Relaxed structures: amorphous SiO2/HfO2 with an oxide layer of 75% Al and 25% U

Each slab has the added oxide between SiO2 below and HfO2 above. Learned potentials melted, quenched and relaxed it. DFT then relaxed only its middle, for up to 12 steps.

A slab (Al6Hf24O111Si24U2), relaxed in r2SCAN:
167
Lattice="10.5 0 0 0 10.5 0 0 0 29" pbc="T T F"
O 3.506 0.895 5.205
O 6.03 0.002 5.332
O 8.492 1.073 5.433
O 0.724 1.404 5.356
O 3.828 8.836 5.644
Si 4.524 10.298 5.868
Si 2.151 1.126 6.088
Si 9.848 1.529 6.213
O 1.508 7.546 6.206
Si 7.138 0.727 6.278
O 4.62 3.964 6.317
O 7.426 4.479 6.261
O 1.972 4.996 6.414
O 9.909 5.659 6.496
O 9.697 3.078 6.619
Si 2.565 8.672 6.688
O 6.497 2.115 6.849
O 1.912 10.171 6.81
Si 6.124 3.7 6.92
Si 0.924 6.165 6.88
O 2.488 2.455 6.984
Si 3.104 3.962 6.985
Si 8.919 4.444 6.967
O 4.598 0.019 7.506
O 9.974 0.565 7.526
O 7.571 10.186 7.462
O 3.237 8.404 8.163
Si 8.942 10.105 8.344
O 3.309 4.565 8.45
O 0.801 6.593 8.449
O 6.092 4.233 8.464
O 8.658 4.427 8.586
O 9.435 8.549 8.578
Si 4.135 9.627 8.791
O 8.034 6.597 8.87
Si 9.666 7.057 9.076
Si 7.348 5.096 9.229
O 5.41 9.114 9.67
O 8.773 0.226 9.816
O 3.16 10.414 9.821
Si 3.268 4.527 10.024
O 3.585 3.048 10.595
O 4.371 5.564 10.627
O 1.825 4.965 10.686
O 9.83 7.132 10.705
O 0.741 0.364 10.765
O 7.255 4.882 10.795
O 6.765 2.132 10.857
Si 9.66 0.357 11.177
O 7.338 8.035 11.191
Si 5.919 8.811 11.182
Si 2.248 10.47 11.153
Si 8.86 7.971 11.72
O 4.808 7.841 11.9
O 9.244 1.674 11.974
O 2.279 9.079 12.027
O 9.404 9.464 12.012
Si 3.381 2.598 12.14
U 7.577 3.111 12.079
Si 4.411 6.3 12.054
O 2.911 1.066 12.157
O 6.033 10.084 12.156
Si 1.788 5.029 12.309
O 2.88 6.223 12.704
O 2.28 3.586 12.844
O 4.72 2.794 12.986
O 0.359 5.297 12.994
O 5.438 5.598 13.089
O 8.939 7.173 13.155
O 8.28 4.189 13.327
Si 10.141 6.421 13.884
Hf 5.918 0.16 14.02
O 6.822 1.932 14.012
U 2.43 8.731 14.083
O 1.31 10.351 14.177
O 0.845 7.444 14.279
O 4.156 9.575 14.359
Al 5.398 2.809 14.581
Si 5.539 5.793 14.705
O 6.836 6.603 15.124
O 4.174 6.538 15.205
O 7.205 9.871 15.199
O 4.766 1.387 15.422
O 5.486 4.308 15.409
O 9.661 5.957 15.435
Al 0.879 0.179 15.904
O 9.655 0.504 15.89
Al 8.179 6.964 16.068
O 9.12 8.476 16.16
O 1.936 9.135 16.185
Si 8.463 9.989 16.178
O 1.963 1.479 16.465
O 2.017 5.008 16.49
Al 3.626 0.993 16.675
Al 0.462 5.771 16.692
Al 3.554 5.845 16.672
O 7.934 7.026 17.797
O 0.504 7.179 17.816
O 3.513 7.199 17.787
O 7.97 9.999 17.776
O 3.946 2.263 17.91
O 10.448 4.661 17.943
O 4.268 4.83 17.939
O 3.689 10.167 17.869
O 7.303 2.055 18.038
Hf 1.95 3.131 18.122
O 0.42 9.822 18.146
O 0.186 2.182 18.168
O 7.359 4.548 18.166
Hf 2.225 8.648 18.275
Hf 9.313 8.457 18.422
Hf 5.693 3.35 18.461
Hf 8.956 3.214 18.564
Hf 7.305 0.555 19.548
Hf 0.344 0.708 19.639
O 2.146 1.774 19.64
Hf 7.391 6.017 19.573
Hf 4.011 6.099 19.591
Hf 3.977 0.651 19.656
Hf 0.469 5.902 19.658
O 5.705 7.044 19.664
O 2.042 4.456 19.763
O 9.024 1.742 19.948
O 5.615 1.879 19.856
O 2.117 7.102 19.852
O 9.26 7.057 19.899
O 9.101 9.729 20.05
O 2.231 9.77 20.042
O 5.649 9.895 20.04
O 5.598 4.532 20.091
O 9.151 4.49 20.111
O 0.396 0.405 21.715
O 3.891 0.403 21.719
O 7.394 0.404 21.721
O 0.397 5.654 21.712
O 3.882 5.655 21.712
O 7.387 5.654 21.708
O 0.396 3.128 21.914
O 3.894 3.127 21.912
O 7.398 3.129 21.909
O 0.39 8.379 21.907
O 3.889 8.378 21.913
O 7.391 8.378 21.904
Hf 2.144 4.245 22.2
Hf 5.644 4.244 22.194
Hf 9.147 4.242 22.196
Hf 2.14 9.496 22.2
Hf 5.641 9.495 22.203
Hf 9.142 9.496 22.199
Hf 0.396 1.656 23.303
Hf 3.895 1.658 23.303
Hf 7.397 1.661 23.303
Hf 0.39 6.91 23.297
Hf 3.887 6.906 23.297
Hf 7.389 6.908 23.292
O 2.143 0.364 23.675
O 5.644 0.365 23.676
O 9.149 0.365 23.673
O 2.147 2.807 23.73
O 5.648 2.808 23.723
O 9.145 2.808 23.73
O 2.141 5.616 23.674
O 5.637 5.615 23.662
O 9.14 5.617 23.663
O 2.136 8.058 23.727
O 5.642 8.055 23.725
O 9.137 8.057 23.724

A slab (Al6Hf24O111Si24U2), relaxed in r2SCAN:
167
Lattice="10.5 0 0 0 10.5 0 0 0 29" pbc="T T F"
O 4.682 3.587 5.269
O 5.248 6.187 5.346
O 3.889 1.062 5.353
O 7.399 4.626 5.381
O 4.439 8.883 5.443
O 2.062 2.992 5.705
O 0.279 1.008 5.785
Si 5.783 4.693 5.764
Si 3.622 2.554 5.992
O 9.86 3.636 5.957
O 8.658 9.953 6.042
O 9.553 6.292 6.115
Si 5.192 7.603 6.141
Si 4.602 10.347 6.15
O 6.201 0.14 6.318
Si 0.587 2.57 6.277
Si 8.778 4.847 6.281
O 6.732 8.081 6.418
O 0.325 8.695 6.552
Si 10.162 10.208 6.583
Si 7.301 9.563 6.82
Si 10.303 7.266 7.206
O 5.727 4.439 7.357
O 4.367 7.405 7.511
O 3.867 2.398 7.611
O 4.069 10.345 7.695
O 8.222 4.952 7.828
O 1.017 6.368 7.822
O 0.714 2.523 7.893
O 10.142 0.188 8.137
O 7.586 9.566 8.423
Si 6.739 4.906 8.514
O 9.318 7.638 8.45
Si 4.22 1.172 8.637
Si 10.347 1.604 8.904
Si 4.479 6.776 8.985
O 8.99 2.378 9.188
O 5.93 6.114 9.177
O 5.663 1.452 9.279
O 3.138 5.958 9.354
Si 1.541 6.254 9.364
Si 8.359 8.566 9.45
O 3.151 0.995 9.798
O 6.97 3.941 9.781
O 4.579 8.124 9.898
O 0.775 4.986 10.037
O 0.636 1.136 10.27
O 1.186 7.553 10.314
Si 8.153 3.039 10.391
O 7.162 8.074 10.463
O 9.485 9.041 10.533
Si 5.971 1.295 10.877
Si 2.07 0.716 10.962
Si 5.694 8.621 10.989
O 7.46 1.837 11.191
O 5.839 10.23 11.166
O 9.146 3.946 11.299
Si 10.306 5.046 11.331
Si 10.415 7.955 11.293
O 9.646 6.515 11.475
O 4.922 2.241 11.666
O 2.392 9.78 11.66
O 2.289 1.902 12.078
O 4.991 8.164 12.359
O 3.403 4.239 12.545
Si 3.656 2.618 12.578
O 0.797 4.782 12.631
Al 3.268 8.468 12.566
O 2.582 6.831 12.831
O 0.169 8.497 12.803
O 10.124 2.153 13.086
Si 2.33 5.3 13.148
O 6.971 1.415 13.872
O 3.911 2.055 14.067
Si 10.052 8.683 14.302
O 3.319 9.23 14.253
O 8.887 9.755 14.394
U 0.151 3.167 14.453
O 2.095 4.848 14.708
O 9.207 4.541 14.789
Al 8.211 0.747 14.895
O 9.666 7.295 14.987
Hf 5.624 1.927 15.121
O 5.859 3.812 15.323
O 0.811 9.238 15.26
O 1.425 1.357 15.625
O 9.513 1.771 15.606
Al 8.869 5.977 15.682
U 2.518 10.164 15.742
O 7.167 6.227 16.122
Al 5.655 5.229 16.191
O 4.163 0.754 16.317
O 7.12 0.906 16.321
O 0.697 3.701 16.397
Al 2.432 4.668 16.429
O 3.969 5.764 16.408
Hf 0.185 1.836 17.381
O 2.746 8.559 17.524
O 2.936 3.359 17.605
O 9.344 6.056 17.568
O 1.998 0.559 17.943
O 8.875 2.89 17.857
O 1.859 5.756 17.885
O 9.323 0.334 17.982
O 5.682 2.588 17.968
O 5.868 5.182 17.998
O 5.642 7.741 18.004
Hf 7.399 1.384 18.234
Hf 7.353 6.586 18.183
Hf 3.804 6.925 18.167
O 5.625 0.14 18.33
Hf 3.976 1.496 18.297
Al 0.33 6.493 18.479
O 0.367 8.161 19.016
O 0.544 2.938 19.197
O 7.74 8.219 19.276
Hf 2.251 4.106 19.425
Hf 2.184 9.491 19.383
Hf 5.673 3.907 19.527
Hf 9.162 3.923 19.523
Hf 5.757 9.162 19.519
Hf 9.34 9.539 19.502
O 3.858 5.494 19.795
O 3.864 8.219 19.787
O 3.739 0.254 19.939
O 3.888 2.897 19.867
O 7.413 2.865 19.871
O 0.311 5.422 19.909
O 7.604 5.431 19.86
O 7.543 0.135 19.964
O 0.506 0.057 20.052
O 2.189 4.263 21.607
O 5.688 4.263 21.606
O 9.183 4.264 21.609
O 2.199 9.513 21.603
O 5.7 9.512 21.608
O 9.194 9.515 21.604
O 2.191 1.542 21.797
O 5.693 1.541 21.804
O 9.192 1.545 21.8
O 2.193 6.791 21.801
O 5.695 6.792 21.803
O 9.194 6.792 21.802
Hf 0.442 0.43 22.082
Hf 3.942 0.428 22.087
Hf 7.443 0.428 22.09
Hf 0.442 5.678 22.09
Hf 3.943 5.679 22.088
Hf 7.442 5.677 22.091
Hf 2.189 3.014 23.19
Hf 5.689 3.016 23.192
Hf 9.189 3.014 23.194
Hf 2.196 8.266 23.189
Hf 5.697 8.265 23.193
Hf 9.196 8.265 23.19
O 0.441 1.867 23.614
O 3.937 1.87 23.613
O 7.441 1.868 23.618
O 0.434 4.31 23.563
O 3.938 4.313 23.564
O 7.432 4.31 23.567
O 0.446 7.119 23.617
O 3.944 7.122 23.613
O 7.446 7.118 23.618
O 0.445 9.561 23.556
O 3.947 9.564 23.564
O 7.448 9.561 23.566

A slab (Al6Hf24O111Si24U2), relaxed in r2SCAN:
167
Lattice="10.5 0 0 0 10.5 0 0 0 29" pbc="T T F"
O 6.951 3.549 5.293
O 6.337 0.711 5.362
O 8.089 6.135 5.618
O 4.456 2.57 5.663
O 9.718 8.455 5.675
Si 6.037 2.273 5.804
O 7.079 8.586 5.844
O 1.895 8.942 5.827
O 0.237 0.528 5.969
Si 8.378 7.651 6.21
O 2.039 2.406 6.3
Si 7.242 4.876 6.265
Si 0.393 9.435 6.268
O 4.548 9.423 6.334
Si 6.135 9.835 6.284
O 3.613 6.975 6.354
O 5.799 5.492 6.658
Si 3.227 8.515 6.682
O 9.952 2.892 6.79
Si 0.662 1.818 6.875
Si 3.451 2.865 6.919
O 3.433 4.455 7.201
Si 4.321 5.8 7.224
O 6.229 2.314 7.402
O 8.01 4.345 7.609
O 8.595 7.397 7.798
O 6.647 10.227 7.781
O 0.296 9.447 7.881
Si 8.977 3.139 8.073
O 3.767 2.085 8.336
O 2.76 8.645 8.256
Si 6.831 1.205 8.402
O 0.946 1.65 8.486
O 8.358 1.677 8.504
O 4.397 6.359 8.721
Si 1.286 8.733 8.943
O 0.512 7.299 9.12
Si 9.36 7.239 9.207
O 9.69 3.638 9.435
O 5.799 1.116 9.694
Si 4.308 1.79 9.813
Si 1.501 1.978 10.024
O 8.778 5.945 9.967
O 7.192 3.696 10.137
O 8.769 8.421 10.162
Si 4.497 6.355 10.336
O 2.917 1.15 10.383
Si 8.639 4.396 10.411
O 1.158 9.419 10.412
O 4.604 3.146 10.637
O 1.829 3.464 10.611
O 3.051 5.819 10.691
O 0.28 1.345 10.883
O 4.809 7.816 10.955
O 5.617 5.445 11.107
Si 5.947 3.86 11.162
Si 2.134 4.805 11.524
Si 0.435 10.385 11.52
O 0.767 5.597 11.649
Si 8.554 8.57 11.746
O 8.809 4.358 11.996
O 9.497 9.845 12.118
O 7.019 8.62 12.216
Si 5.377 8.412 12.353
Al 9.854 5.564 12.534
O 6.348 3.223 12.579
O 9.287 7.344 12.622
O 4.672 9.824 12.607
O 1.364 0.115 12.813
O 2.871 4.717 13.014
O 5.059 7.394 13.66
O 10.002 2.565 13.84
Al 4.32 0.175 14.065
Si 5.947 2.956 14.12
Al 10.333 7.536 14.074
O 1.317 8.364 14.075
O 10.398 5.752 14.196
O 4.825 1.81 14.266
Si 1.456 9.966 14.282
Hf 3.848 5.502 14.554
O 5.438 4.397 14.674
O 2.835 10.413 14.919
O 7.173 2.285 15.008
O 5.444 9.792 15.167
O 0.19 10.462 15.25
Al 5.293 8.038 15.352
U 9.688 2.2 15.532
O 9.717 7.708 15.673
O 8.207 0.062 15.817
O 3.716 7.37 15.952
O 8.594 4.129 16.136
O 3.074 4.706 16.121
O 6.742 7.494 16.107
Hf 10.061 5.508 16.167
O 0.592 3.749 16.31
Al 9.867 9.309 16.422
U 6.502 0.669 16.468
O 4.869 1.205 17.261
O 9.595 1.798 17.338
O 1.044 5.993 17.575
Hf 2.426 7.7 17.588
O 0.793 9.095 17.563
Hf 2.248 4.04 17.8
O 8.92 6.043 17.796
O 8.8 9.098 17.811
O 6.175 9.408 17.775
O 6.926 2.384 17.859
O 6.385 5.667 17.939
Hf 7.393 7.628 17.933
O 1.795 2.032 18.046
Hf 7.759 4.199 18.038
O 3.302 9.374 18.328
Al 2.542 0.511 18.653
O 3.486 6.502 18.708
O 4.081 3.816 18.787
Hf 10.436 2.093 19.342
Hf 5.38 2.25 19.307
O 9.307 3.907 19.253
Hf 5.066 5.615 19.389
Hf 10.349 5.972 19.413
Hf 10.146 9.232 19.399
Hf 5.084 9.564 19.427
O 9.301 0.58 19.627
O 3.93 0.859 19.652
O 1.292 4.214 19.692
O 6.079 7.602 19.677
O 1.255 0.353 19.836
O 9.06 7.517 19.789
O 1.171 7.562 19.754
O 6.406 0.53 19.869
O 6.476 3.996 19.863
O 0.057 2.293 21.473
O 5.306 2.294 21.48
O 0.057 5.794 21.474
O 5.307 5.793 21.48
O 0.058 9.293 21.475
O 5.308 9.292 21.479
O 2.585 2.288 21.675
O 7.833 2.288 21.675
O 2.585 5.789 21.673
O 7.833 5.789 21.674
O 2.586 9.289 21.671
O 7.835 9.288 21.675
Hf 1.473 0.538 21.958
Hf 6.722 0.537 21.964
Hf 1.472 4.038 21.958
Hf 6.721 4.039 21.963
Hf 1.472 7.538 21.957
Hf 6.721 7.538 21.963
Hf 4.058 2.287 23.064
Hf 9.31 2.288 23.059
Hf 4.057 5.788 23.064
Hf 9.309 5.788 23.06
Hf 4.057 9.287 23.062
Hf 9.31 9.287 23.061
O 0.104 0.542 23.431
O 5.353 0.54 23.436
O 0.104 4.04 23.43
O 5.353 4.04 23.438
O 0.105 7.541 23.432
O 5.353 7.541 23.437
O 2.913 0.538 23.486
O 8.165 0.538 23.487
O 2.912 4.039 23.486
O 8.164 4.039 23.486
O 2.912 7.538 23.485
O 8.164 7.537 23.488

A slab (Al6Hf24O111Si24U2), relaxed in r2SCAN:
167
Lattice="10.5 0 0 0 10.5 0 0 0 29" pbc="T T F"
O 7.549 8.555 5.207
O 10.416 8.448 5.344
O 9.002 6.321 5.389
O 5.518 10.246 5.552
O 6.22 2.295 5.739
Si 8.935 7.883 5.748
O 3.552 1.296 5.849
O 8.865 1.651 5.932
O 2.024 6.709 6.001
O 2.268 9.375 5.96
O 0.997 1.225 6.077
O 0.493 4.634 6.147
Si 5.123 1.172 6.229
O 8.237 4.099 6.199
Si 1.264 8.144 6.248
Si 6.49 9.203 6.286
Si 9.44 5.14 6.417
Si 2.34 0.419 6.483
Si 7.66 2.62 6.451
Si 10.136 1.412 6.902
Si 1.809 5.321 6.868
O 5.609 8.139 7.142
O 3.163 4.462 7.17
O 7.305 10.165 7.335
O 8.773 8.165 7.357
O 9.89 0.076 7.78
O 0.75 8.021 7.797
O 5.156 1.197 7.867
O 10.246 2.674 7.931
O 9.471 5.821 7.894
O 2.434 0.303 8.093
O 7.465 2.416 8.055
Si 8.641 9.618 8.059
O 1.423 5.681 8.421
O 5.323 3.706 8.567
Si 4.047 4.688 8.562
O 4.529 6.225 8.573
Si 0.167 6.698 8.593
Si 5.025 7.752 8.618
Si 6.013 2.256 8.764
O 3.753 8.69 9.034
Si 2.919 10 9.41
Si 10.393 2.806 9.58
O 8.33 9.414 9.627
O 6.195 7.905 9.68
O 1.444 3.04 9.909
O 3.461 4.511 10.044
O 10.128 6.787 10.105
O 9.645 4.098 10.166
O 6.053 1.905 10.316
O 1.66 9.5 10.277
O 3.823 0.456 10.372
O 9.943 1.535 10.503
O 7.626 5.627 10.549
Si 7.163 8.812 10.598
Si 9.217 5.54 10.711
Si 2.225 4.031 10.922
Si 5.254 0.724 11.056
O 6.232 10.004 11.151
O 1.436 5.226 11.637
O 9.934 9.639 11.726
Si 1.058 9.38 11.774
Si 10.1 0.759 11.921
O 7.569 8.016 11.905
O 2.765 3.013 12.095
Al 7.355 6.335 12.113
O 1.224 0.479 12.423
O 9.202 5.834 12.379
O 1.566 8.085 12.529
O 4.943 1.157 12.604
Al 1.976 6.405 12.837
O 9.08 1.42 12.986
O 3.65 6.072 13.043
O 6.312 5.743 13.338
U 3.456 1.949 13.652
Si 4.823 5.332 13.821
O 4.617 3.716 13.957
Al 9.777 6.167 14.006
O 1.003 6.014 14.348
Si 8.61 1.103 14.519
O 7.096 0.601 14.749
O 8.768 7.534 14.662
O 2.118 2.333 14.832
O 8.85 5.167 15.049
O 5.683 8.334 15.072
O 9.668 0.098 15.209
O 4.755 5.922 15.375
O 4.247 1.002 15.52
O 8.866 2.397 15.547
O 2.612 7.707 15.882
U 7.432 6.907 15.964
Hf 5.806 10.16 15.953
Al 4.391 7.576 16.071
O 3.083 4.185 16.394
Hf 1.799 5.788 16.356
O 6.857 4.636 16.547
Hf 8.83 4.123 16.738
O 7.554 8.753 16.773
Hf 9.931 1.076 16.92
Hf 3.096 2.145 17.013
O 0.356 4.617 17.1
O 4.299 9.037 17.115
O 1.109 2.107 17.195
Hf 4.939 4.779 17.187
O 5.816 6.824 17.442
O 8.675 6.192 17.609
O 0.634 9.98 17.611
O 4.902 2.871 17.739
O 0.897 7.141 17.667
Hf 2.24 8.756 17.712
O 3.447 6.274 17.834
O 6.182 0.042 17.9
O 9.323 2.785 18.141
O 3.092 0.435 18.172
O 8.674 0.241 18.301
Al 7.45 9.364 18.482
Hf 0.695 3.244 18.936
O 2.756 3.118 18.986
Hf 10.039 6.815 19.119
Hf 4.62 10.27 19.213
Hf 4.664 6.984 19.293
O 8.742 8.434 19.292
O 3.356 8.498 19.443
Hf 10.158 10.067 19.439
O 5.168 4.896 19.46
Al 4.481 3.119 19.57
O 5.999 8.578 19.632
O 0.516 1.398 19.823
O 0.433 5.088 19.792
O 0.729 8.406 19.824
O 5.308 1.552 19.91
O 9.782 3.248 21.441
O 9.782 6.74 21.44
O 4.535 10.241 21.449
O 9.785 10.24 21.44
O 4.529 3.244 21.451
O 4.531 6.741 21.45
O 1.809 3.236 21.642
O 7.056 3.24 21.646
O 1.809 6.736 21.645
O 7.058 6.739 21.646
O 1.812 10.237 21.64
O 7.059 10.239 21.641
Hf 0.699 1.485 21.925
Hf 5.947 1.488 21.934
Hf 0.696 4.986 21.928
Hf 5.944 4.99 21.936
Hf 0.699 8.485 21.925
Hf 5.947 8.489 21.934
Hf 3.28 3.235 23.035
Hf 8.534 3.239 23.028
Hf 3.281 6.735 23.035
Hf 8.535 6.737 23.029
Hf 3.282 10.235 23.032
Hf 8.536 10.237 23.026
O 4.577 1.489 23.406
O 9.829 1.491 23.395
O 4.575 4.99 23.409
O 9.828 4.991 23.402
O 4.577 8.488 23.406
O 9.829 8.488 23.397
O 2.135 1.484 23.456
O 7.39 1.488 23.456
O 2.134 4.984 23.458
O 7.387 4.989 23.459
O 2.135 8.487 23.456
O 7.389 8.49 23.457

A slab (Al6Hf24O111Si24U2), relaxed in r2SCAN:
167
Lattice="10.5 0 0 0 10.5 0 0 0 29" pbc="T T F"
O 5.884 4.93 5.278
O 6.747 2.186 5.365
O 7.482 9.965 5.431
O 4.007 6.961 5.563
O 6.456 7.503 5.576
O 4.28 2.982 5.727
O 2.395 1.121 5.847
O 2.08 8.963 5.771
Si 5.82 3.424 5.934
O 1.711 3.65 5.931
O 1.597 6.34 5.9
Si 5.43 6.338 6.006
Si 7.099 0.85 6.231
Si 7.484 8.54 6.242
Si 2.645 7.499 6.252
O 8.898 7.745 6.289
Si 2.865 2.581 6.367
O 9.919 5.189 6.35
Si 1.023 4.974 6.542
Si 1.762 10.338 6.601
O 0.201 0.15 6.931
O 5.765 0.5 7.131
Si 9.241 6.435 7.179
O 8.332 1.097 7.251
O 6.34 3.605 7.475
O 5.428 6.012 7.621
O 7.07 8.876 7.791
O 7.943 5.783 7.871
O 2.886 7.628 7.857
O 3.097 2.569 7.967
O 2.472 10.2 8.045
Si 9.657 0.679 8.061
O 1.308 4.886 8.144
Si 6.574 5.019 8.258
O 10.321 6.966 8.301
Si 6.027 9.979 8.381
Si 3.154 8.936 8.779
O 10.076 2.051 8.855
O 4.735 9.194 8.909
Si 0.456 5.763 9.223
O 9.522 10.085 9.296
O 6.722 0.352 9.511
Si 3.045 2.775 9.588
O 9.976 4.603 9.813
O 6.534 4.95 9.854
Si 10.472 3.037 10.027
O 3.719 4.178 10.078
O 1.558 2.914 10.165
O 2.536 8.685 10.221
O 3.722 1.547 10.423
O 1.169 6.431 10.484
Si 9.361 9.847 10.901
Si 6.717 0.702 11.072
Si 2.252 7.412 11.164
O 8.917 8.334 11.306
O 6.645 2.248 11.44
O 9.811 2.584 11.386
Si 6.597 5.299 11.426
O 3.557 6.508 11.391
Si 3.717 4.889 11.545
O 8.178 0.212 11.597
O 6.835 6.868 11.719
O 0.232 10.212 11.713
O 5.384 10.488 11.712
Si 4.045 0.926 11.915
O 5.233 4.723 12.12
O 7.672 4.498 12.282
O 2.79 0.033 12.424
Al 9.125 3.659 12.499
Si 7.951 7.755 12.501
O 1.679 8.114 12.504
O 2.66 4.338 12.595
Si 1.438 9.722 12.689
O 4.424 2.015 13.045
O 10.381 4.705 13.186
Hf 6.291 2.683 13.377
O 7.166 8.848 13.446
Al 1.392 3.785 13.573
O 8.86 6.989 13.569
O 8.499 2.516 13.693
O 0.907 2.149 13.807
O 0.902 9.927 14.235
Al 10.036 6.031 14.309
Hf 9.831 1.317 14.454
O 6.661 0.959 14.57
O 6.082 4.123 14.689
O 0.854 7.069 14.97
O 1.329 4.355 15.264
O 9.09 10.025 15.293
U 6.993 9.659 15.369
O 3.788 6.275 15.538
O 5.298 9.233 15.779
O 9.502 5.268 15.908
Hf 0.379 8.958 15.941
O 6.975 6.532 15.989
Hf 5.284 5.098 16.105
O 9.675 2.311 16.199
Hf 2.049 6.031 16.218
Al 10.489 3.865 16.468
O 9.319 7.818 16.602
O 4.041 3.666 16.689
O 0.825 10.474 17.236
O 7.349 0.469 17.318
U 8.239 6.335 17.373
O 1.451 7.664 17.404
O 6.884 4.246 17.498
O 1.417 4.407 17.64
Hf 7.991 2.37 17.881
O 7.263 8.274 18.007
O 5.16 6.195 18.135
Hf 3.179 2.848 18.214
O 9.464 3.795 18.156
Al 8.093 9.916 18.612
O 4.38 1.433 18.773
O 9.711 6.259 18.86
O 9.064 1.108 19.001
Hf 0.46 0.5 19.109
O 9.668 9.208 19.078
Hf 5.708 7.799 19.232
Hf 5.839 4.469 19.313
Hf 0.664 7.827 19.267
O 3.919 4.104 19.387
Hf 0.392 4.475 19.377
O 4.402 9.205 19.377
O 1.388 2.483 19.516
O 6.962 2.735 19.649
Al 5.171 0.23 19.717
O 1.629 9.519 19.84
O 1.575 6.055 19.856
O 6.961 6.076 19.867
O 6.815 9.833 19.852
O 0.428 0.804 21.457
O 5.68 0.801 21.459
O 0.425 4.291 21.467
O 5.675 4.291 21.461
O 0.427 7.79 21.457
O 5.678 7.792 21.455
O 2.953 0.794 21.648
O 2.949 7.788 21.645
O 8.203 0.798 21.655
O 2.949 4.29 21.661
O 8.2 4.295 21.664
O 8.2 7.796 21.652
Hf 1.833 2.541 21.947
Hf 7.085 2.545 21.949
Hf 1.833 6.039 21.946
Hf 7.085 6.044 21.944
Hf 1.837 9.542 21.934
Hf 7.088 9.546 21.942
Hf 4.419 0.791 23.038
Hf 9.672 0.795 23.042
Hf 4.42 4.289 23.044
Hf 4.418 7.789 23.034
Hf 9.669 7.794 23.039
Hf 9.669 4.294 23.05
O 0.461 2.541 23.421
O 5.709 2.543 23.418
O 0.459 6.046 23.418
O 5.709 6.043 23.41
O 0.461 9.546 23.401
O 5.708 9.542 23.406
O 3.269 2.537 23.473
O 8.521 2.544 23.478
O 3.27 6.044 23.47
O 8.519 6.049 23.472
O 3.27 9.539 23.459
O 8.522 9.545 23.47
